Relaxed structures from a DFT study of the reaction C2H2* → 2 CH* on Rh(111) precovered with 3.0 CHC per nm²

They can include metastable forms and reference structures, such as a clean host or a free molecule. Learned potentials proposed many of the starting structures, and made any amorphous part.

A slab (C6H3Rh64), relaxed in rev-vdW-DF2 with the first 32 atoms held:
73
Lattice="10.7803 0 0 -5.3901 9.336 0 0 0 22.5" pbc="T T F"
Rh 0 1.556 6
Rh 2.695 1.556 6
Rh 5.39 1.556 6
Rh 8.085 1.556 6
Rh -1.347 3.89 6
Rh 1.347 3.89 6
Rh 4.043 3.89 6
Rh 6.738 3.89 6
Rh -2.695 6.224 6
Rh 0 6.224 6
Rh 2.695 6.224 6
Rh 5.39 6.224 6
Rh -4.043 8.558 6
Rh -1.348 8.558 6
Rh 1.348 8.558 6
Rh 4.043 8.558 6
Rh 1.347 0.778 8.2
Rh 4.043 0.778 8.2
Rh 6.738 0.778 8.2
Rh 9.433 0.778 8.2
Rh 0 3.112 8.2
Rh 2.695 3.112 8.2
Rh 5.39 3.112 8.2
Rh 8.085 3.112 8.2
Rh -1.347 5.446 8.2
Rh 1.347 5.446 8.2
Rh 4.043 5.446 8.2
Rh 6.738 5.446 8.2
Rh -2.695 7.78 8.2
Rh 0 7.78 8.2
Rh 2.695 7.78 8.2
Rh 5.39 7.78 8.2
Rh 6.729 2.344 10.343
Rh 4.04 7.009 10.343
Rh -2.698 9.335 10.335
Rh 5.398 0.001 10.386
Rh 8.075 0.016 10.382
Rh 10.776 -0.001 10.376
Rh 1.35 2.318 10.375
Rh 4.037 2.334 10.383
Rh 9.42 2.334 10.366
Rh 0.002 4.657 10.36
Rh 2.708 4.662 10.379
Rh 5.378 4.677 10.382
Rh 8.075 4.675 10.376
Rh -1.358 6.995 10.359
Rh 1.351 7.015 10.362
Rh 6.73 6.994 10.384
Rh -0.05 1.607 12.531
Rh 1.351 3.849 12.542
Rh -1.333 3.933 12.521
Rh -0.007 6.165 12.535
Rh 5.337 1.489 12.565
Rh 4.045 3.831 12.627
Rh 6.745 4.041 12.581
Rh 2.601 6.123 12.569
Rh -2.698 6.26 12.643
Rh -4.121 8.549 12.552
Rh -1.236 8.481 12.561
Rh 1.377 8.505 12.633
Rh 4.03 8.69 12.581
Rh 2.654 1.557 12.664
Rh 8.084 1.621 12.651
Rh 5.338 6.258 12.654
C 6.694 2.389 13.762
C 3.945 7.016 13.768
C -2.677 9.288 13.751
C 5.522 3.067 14.09
C 2.805 7.747 14.1
C -2.681 7.937 14.096
H 5.126 3.299 15.084
H -2.699 7.493 15.097
H 2.441 8.006 15.1
